Relaxed structures: Fm-3m Li2Se(111) on Fd-3m Ge(111)

1 cell of Li2Se(111) on 1 of Ge(111), with [1-10] along [10-1]; the film is strained by −5.0% and −5.0% in the plane and +2.1% along its normal. The learned potential PET-MAD placed the film on the substrate, for up to three pairs of terminations. DFT then relaxed up to 6 Å on each side of the interface, with the rest of the substrate held and the rest of the film rigid, and the same atoms of each slab alone.

The interface (14 Ge, 1 H, 12 Li and 6 Se atoms), relaxed in r2SCAN+rVV10:
33
Lattice="4.0008 0 0 -2.0004 3.4648 0 0 0 57.6" pbc="T T F"
H 2.011 1.156 7.08
Ge 2.009 1.157 8.622
Ge 0.008 2.312 9.401
Ge 0.007 2.311 11.846
Ge 0.007 0.001 12.668
Ge 0 0 15.117
Ge 2 1.155 15.934
Ge 2 1.155 18.384
Ge 0 2.31 19.2
Ge 0 2.31 21.65
Ge 0 0 22.467
Ge -1.994 3.459 24.933
Ge 2.005 1.15 25.748
Ge 1.994 1.152 28.218
Ge -0.011 2.31 29.041
Li 1.98 1.167 31.2
Se 3.98 0.012 32.107
Li -0.019 2.321 33.024
Li 3.985 0.009 34.719
Se -0.015 2.318 35.642
Li 1.986 1.163 36.552
Li -0.014 2.318 38.243
Se 1.986 1.163 39.153
Li 3.986 0.008 40.064
Li 1.986 1.163 41.755
Se 3.986 0.008 42.665
Li -0.015 2.318 43.575
Li 3.987 0.008 45.266
Se -0.016 2.317 46.157
Li 1.986 1.161 47.077
Li -0.008 2.322 48.741
Se 1.99 1.164 49.693
Li 3.991 0.009 50.471

The strained slab of Fm-3m Li2Se(111) alone (12 Li and 6 Se atoms), relaxed in r2SCAN+rVV10:
18
Lattice="4.0008 0 0 -2.0004 3.4648 0 0 0 33.6" pbc="T T F"
Li 1.993 1.16 7.245
Se 3.994 0.004 8.016
Li -0.009 2.31 8.964
Li 3.993 0.004 10.627
Se -0.008 2.312 11.544
Li 1.992 1.158 12.436
Li -0.008 2.313 14.127
Se 1.992 1.158 15.037
Li 3.993 0.003 15.948
Li 1.992 1.158 17.639
Se 3.992 0.003 18.549
Li -0.008 2.313 19.459
Li 3.993 0.003 21.15
Se -0.01 2.312 22.041
Li 1.992 1.156 22.961
Li -0.001 2.317 24.625
Se 1.996 1.159 25.577
Li 3.997 0.004 26.355
